Relaxed structures: Fm-3m TiN(100) on Pnma PtGe(001)

10 cells of TiN(100) on 4 of PtGe(001), with [011] along [100]; the film is strained by −0.8% and −3.8% in the plane and +0.9% along its normal. The learned potential PET-MAD placed the film on the substrate, for up to three pairs of terminations. DFT then relaxed up to 6 Å on each side of the interface, with the rest of the substrate held and the rest of the film rigid, and the same atoms of each slab alone.

The interface (32 Ge, 60 N, 32 Pt and 60 Ti atoms), relaxed in r2SCAN+rVV10:
184
Lattice="0 5.7568 0 -14.8513 0 0 0 0 38.4" pbc="T T F"
Ge -13.923 4.033 7.251
Ge -10.21 4.033 7.251
Ge -6.497 4.033 7.251
Ge -2.784 4.033 7.251
Pt -12.07 5.697 7.99
Pt -8.357 5.697 7.99
Pt -4.644 5.697 7.99
Pt -0.931 5.697 7.99
Pt -12.072 2.88 8.503
Pt -8.36 2.88 8.503
Pt -4.647 2.88 8.503
Pt -0.934 2.88 8.503
Ge -13.924 1.155 9.099
Ge -10.211 1.155 9.099
Ge -6.498 1.155 9.099
Ge -2.785 1.155 9.099
Ge -12.067 4.653 10.262
Ge -8.354 4.653 10.262
Ge -4.641 4.653 10.262
Ge -0.929 4.653 10.262
Pt -13.926 2.902 10.902
Pt -10.213 2.902 10.902
Pt -6.501 2.902 10.902
Pt -2.788 2.902 10.902
Pt -13.924 0.027 11.558
Pt -10.211 0.027 11.558
Pt -6.498 0.027 11.558
Pt -2.785 0.027 11.558
Ge -12.067 1.809 12.207
Ge -8.354 1.809 12.207
Ge -4.641 1.809 12.207
Ge -0.928 1.809 12.207
Ge -13.919 4.008 13.301
Ge -10.238 3.998 13.288
Ge -6.496 3.987 13.286
Ge -2.753 3.997 13.287
Pt -12.063 0.038 13.94
Pt -8.359 0.029 13.927
Pt -4.628 0.03 13.929
Pt -0.932 0.038 13.938
Pt -12.087 2.904 14.627
Pt -8.395 2.911 14.57
Pt -4.598 2.913 14.569
Pt -0.899 2.905 14.624
Ge -6.495 1.064 15.23
Ge -10.212 1.144 15.268
Ge -2.777 1.149 15.269
Ge -13.922 1.161 15.262
Ge -12.055 4.629 16.425
Ge -8.383 4.612 16.389
Ge -4.602 4.614 16.391
Ge -0.928 4.626 16.423
Pt -6.493 2.914 16.811
Pt -10.296 2.919 17.087
Pt -2.693 2.922 17.088
Pt -13.911 2.929 17.189
Pt -13.921 0.036 17.549
Pt -6.494 5.748 17.533
Pt -10.162 0.047 17.58
Pt -2.817 0.05 17.577
Ge -8.283 1.784 18.107
Ge -4.702 1.781 18.105
Ge -12.083 1.605 18.266
Ge -0.898 1.619 18.263
Ti -7.947 0.287 20.345
Ti -5.008 0.288 20.341
N -12.408 1.726 20.311
N -0.549 1.726 20.314
Ti -13.905 3.213 20.33
Ti -13.905 0.234 20.373
Ti -10.879 0.251 20.433
Ti -2.076 0.252 20.434
Ti -10.885 3.193 20.42
Ti -2.072 3.193 20.422
N -12.395 4.593 20.394
N -9.41 4.592 20.416
N -6.477 4.591 20.397
N -3.546 4.592 20.415
N -0.562 4.593 20.395
N -9.471 1.723 20.503
N -6.479 1.725 20.511
N -3.486 1.723 20.504
Ti -7.949 3.157 20.452
Ti -5.006 3.157 20.453
N -13.903 3.156 22.445
N -13.903 0.282 22.465
N -10.932 0.279 22.498
N -7.959 0.28 22.501
N -4.997 0.28 22.501
N -2.024 0.279 22.498
Ti -12.418 1.72 22.494
Ti -9.434 1.714 22.542
Ti -3.523 1.714 22.543
Ti -0.537 1.72 22.495
N -10.931 3.16 22.484
N -7.959 3.161 22.515
N -4.997 3.161 22.516
N -2.026 3.16 22.485
Ti -12.429 4.597 22.521
Ti -0.527 4.597 22.523
Ti -6.477 1.708 22.552
Ti -9.438 4.604 22.565
Ti -6.478 4.615 22.562
Ti -3.518 4.604 22.565
Ti -13.904 0.282 24.598
Ti -10.938 0.28 24.616
Ti -7.967 0.278 24.647
Ti -4.989 0.278 24.648
Ti -2.018 0.28 24.616
N -12.423 1.72 24.647
N -0.533 1.72 24.648
Ti -13.904 3.158 24.598
Ti -10.939 3.162 24.616
Ti -7.968 3.158 24.637
Ti -4.988 3.158 24.637
Ti -2.016 3.161 24.616
N -9.453 1.721 24.675
N -6.478 1.719 24.68
N -3.503 1.72 24.676
N -12.422 4.598 24.661
N -9.452 4.598 24.681
N -6.478 4.596 24.678
N -3.503 4.597 24.68
N -0.533 4.598 24.661
N -13.903 0.279 26.764
N -10.933 0.279 26.764
N -7.963 0.279 26.764
N -4.993 0.279 26.764
N -2.022 0.279 26.764
Ti -12.419 1.719 26.797
Ti -9.449 1.719 26.797
Ti -6.479 1.719 26.797
Ti -3.509 1.719 26.797
Ti -0.538 1.719 26.797
N -13.903 3.157 26.764
N -10.933 3.157 26.764
N -7.963 3.157 26.764
N -4.993 3.157 26.764
N -2.022 3.157 26.764
Ti -12.419 4.598 26.797
Ti -9.449 4.598 26.797
Ti -6.479 4.598 26.797
Ti -3.509 4.598 26.797
Ti -0.538 4.598 26.797
Ti -13.907 0.278 28.887
Ti -10.937 0.278 28.887
Ti -7.966 0.278 28.887
Ti -4.996 0.278 28.887
Ti -2.026 0.278 28.887
N -12.42 1.718 28.91
N -9.449 1.718 28.91
N -6.479 1.718 28.91
N -3.509 1.718 28.91
N -0.539 1.718 28.91
Ti -13.907 3.157 28.887
Ti -10.937 3.157 28.887
Ti -7.966 3.157 28.887
Ti -4.996 3.157 28.887
Ti -2.026 3.157 28.887
N -12.42 4.596 28.91
N -9.449 4.596 28.91
N -6.479 4.596 28.91
N -3.509 4.596 28.91
N -0.539 4.596 28.91
Ti -12.419 1.717 30.913
Ti -9.449 1.717 30.913
Ti -6.479 1.717 30.913
Ti -3.509 1.717 30.913
Ti -0.538 1.717 30.913
Ti -12.419 4.596 30.913
Ti -9.449 4.596 30.913
Ti -6.479 4.596 30.913
Ti -3.509 4.596 30.913
Ti -0.538 4.596 30.913
N -13.904 0.28 31.122
N -10.934 0.28 31.122
N -7.963 0.28 31.122
N -4.993 0.28 31.122
N -2.023 0.28 31.122
N -13.904 3.158 31.122
N -10.934 3.158 31.122
N -7.963 3.158 31.122
N -4.993 3.158 31.122
N -2.023 3.158 31.122

The strained slab of Fm-3m TiN(100) alone (60 N and 60 Ti atoms), relaxed in r2SCAN+rVV10:
120
Lattice="0 5.7568 0 -14.8513 0 0 0 0 24" pbc="T T F"
N -12.411 1.746 6.619
N -9.441 1.746 6.619
N -6.471 1.746 6.619
N -3.5 1.746 6.619
N -0.53 1.746 6.619
N -12.411 4.624 6.619
N -9.441 4.624 6.619
N -6.471 4.624 6.619
N -3.5 4.624 6.619
N -0.53 4.624 6.619
Ti -13.896 0.307 6.812
Ti -10.926 0.307 6.812
Ti -7.956 0.307 6.812
Ti -4.986 0.307 6.812
Ti -2.015 0.307 6.812
Ti -13.896 3.185 6.812
Ti -10.926 3.185 6.812
Ti -7.956 3.185 6.812
Ti -4.986 3.185 6.812
Ti -2.015 3.185 6.812
N -13.896 0.307 8.797
N -10.926 0.307 8.797
N -7.956 0.307 8.797
N -4.986 0.307 8.797
N -2.015 0.307 8.797
Ti -12.411 1.746 8.844
Ti -9.441 1.746 8.844
Ti -6.471 1.746 8.844
Ti -3.5 1.746 8.844
Ti -0.53 1.746 8.844
N -13.896 3.185 8.797
N -10.926 3.185 8.797
N -7.956 3.185 8.797
N -4.986 3.185 8.797
N -2.015 3.185 8.797
Ti -12.411 4.624 8.844
Ti -9.441 4.624 8.844
Ti -6.471 4.624 8.844
Ti -3.5 4.624 8.844
Ti -0.53 4.624 8.844
Ti -13.896 0.307 10.896
Ti -10.926 0.306 10.896
Ti -7.956 0.306 10.896
Ti -4.986 0.306 10.896
Ti -2.015 0.306 10.896
Ti -13.896 3.185 10.896
Ti -10.926 3.185 10.896
Ti -7.956 3.185 10.896
Ti -4.986 3.185 10.896
Ti -2.015 3.185 10.896
N -12.411 1.746 10.964
N -9.441 1.746 10.964
N -6.471 1.746 10.964
N -3.5 1.746 10.964
N -0.53 1.746 10.964
N -12.411 4.624 10.964
N -9.441 4.624 10.964
N -6.471 4.624 10.964
N -3.5 4.624 10.964
N -0.53 4.624 10.964
N -13.896 0.306 13.052
N -10.925 0.306 13.052
N -7.955 0.306 13.052
N -4.985 0.306 13.052
N -2.014 0.306 13.052
Ti -12.412 1.747 13.084
Ti -9.441 1.747 13.084
Ti -6.471 1.747 13.084
Ti -3.501 1.747 13.084
Ti -0.53 1.747 13.084
N -13.896 3.184 13.052
N -10.925 3.184 13.052
N -7.955 3.184 13.052
N -4.985 3.184 13.052
N -2.014 3.184 13.052
Ti -12.412 4.625 13.084
Ti -9.441 4.625 13.084
Ti -6.471 4.625 13.084
Ti -3.501 4.625 13.084
Ti -0.53 4.625 13.084
Ti -13.899 0.305 15.175
Ti -10.929 0.305 15.175
Ti -7.958 0.305 15.175
Ti -4.988 0.305 15.175
Ti -2.018 0.305 15.175
N -12.412 1.745 15.198
N -9.442 1.745 15.198
N -6.471 1.745 15.198
N -3.501 1.745 15.198
N -0.531 1.745 15.198
Ti -13.899 3.184 15.175
Ti -10.929 3.184 15.175
Ti -7.958 3.184 15.175
Ti -4.988 3.184 15.175
Ti -2.018 3.184 15.175
N -12.412 4.623 15.198
N -9.442 4.623 15.198
N -6.471 4.623 15.198
N -3.501 4.623 15.198
N -0.531 4.623 15.198
Ti -12.412 1.745 17.201
Ti -9.441 1.745 17.201
Ti -6.471 1.745 17.201
Ti -3.501 1.745 17.201
Ti -0.53 1.745 17.201
Ti -12.412 4.623 17.201
Ti -9.441 4.623 17.201
Ti -6.471 4.623 17.201
Ti -3.501 4.623 17.201
Ti -0.53 4.623 17.201
N -13.896 0.307 17.409
N -10.926 0.307 17.409
N -7.956 0.307 17.409
N -4.985 0.307 17.409
N -2.015 0.307 17.409
N -13.896 3.185 17.409
N -10.926 3.185 17.409
N -7.956 3.185 17.409
N -4.985 3.185 17.409
N -2.015 3.185 17.409
